Relaxed structures from a DFT study of the gas-phase oxidative addition Rh(acac) + H2 → RhH2(acac); acac: acetylacetonate

They can include metastable forms and fragments. Learned potentials proposed many of the starting structures.

A free molecule (5 C, 9 H, 2 O and 1 Rh atoms, singlet), relaxed in ωB97X-D3(BJ):
17
pbc="F F F"
Rh -1.138 -1.669 -0.071
C 1.083 -0.432 2.137
H 0.731 -0.959 3.034
H 1.504 0.54 2.442
H 1.873 -1.011 1.638
C -0.08 -0.172 1.213
O -1.246 -0.064 1.647
C 0.158 -0.125 -0.246
H 1.196 -0.219 -0.58
C -0.761 0.699 -1.085
C -0.234 1.846 -1.9
H 0.514 1.468 -2.616
H -1.053 2.338 -2.442
H 0.277 2.567 -1.242
O -1.943 0.365 -1.1
H -0.676 -2.438 -1.313
H -0.205 -2.734 0.486

An intermediate (5 C, 9 H, 2 O and 1 Rh atoms, triplet), relaxed in ωB97X-D3(BJ):
17
pbc="F F F"
Rh -1.373 1.06 1.897
C 2.329 1.082 -0.556
H 3.061 1.042 0.265
H 2.668 0.441 -1.38
H 2.282 2.127 -0.899
C 0.969 0.681 -0.018
O 0.539 1.398 0.931
C 0.317 -0.428 -0.609
H 0.846 -0.924 -1.423
C -0.935 -0.961 -0.263
C -1.456 -2.161 -1.023
H -2.429 -1.906 -1.471
H -0.768 -2.496 -1.81
H -1.629 -2.986 -0.315
O -1.716 -0.539 0.653
H -0.964 2.406 2.861
H -1.74 2.166 3.161
